Relaxed surfaces of ZnOH (Pmn21)

Miller indices refer to the conventional cell with roughly a = 3.2 Å, b = 8.7 Å, c = 4.6 Å. A slab's termination, or an adsorbate's site, needn't be the most stable one. Unless it was free, the lattice is the bulk crystal's, which may come from another functional.

A (010) slab (8 H, 8 O and 8 Zn atoms), relaxed in r2SCAN:
24
Lattice="3.1984 0 0 0 4.5882 0 0 0 30.3192" pbc="T T F"
H 1.599 3.508 6.949
H 0 0.693 7.675
Zn 1.599 2.589 8.185
O 0 1.275 8.451
Zn 0 0.013 10.028
O 1.599 3.467 9.981
O 0 1.176 11.595
Zn 1.599 2.308 11.553
O 1.599 3.578 13.106
Zn 0 0.271 13.369
H 1.599 3.089 13.952
H 0 1.192 14.61
H 1.599 3.486 15.709
H 0 0.795 16.367
Zn 1.599 2.565 16.95
O 0 1.284 17.213
O 1.599 3.47 18.725
Zn 0 0.014 18.766
O 0 1.173 20.338
Zn 1.599 2.307 20.291
O 1.599 3.569 21.868
Zn 0 0.295 22.135
H 1.599 2.987 22.644
H 0 1.214 23.371
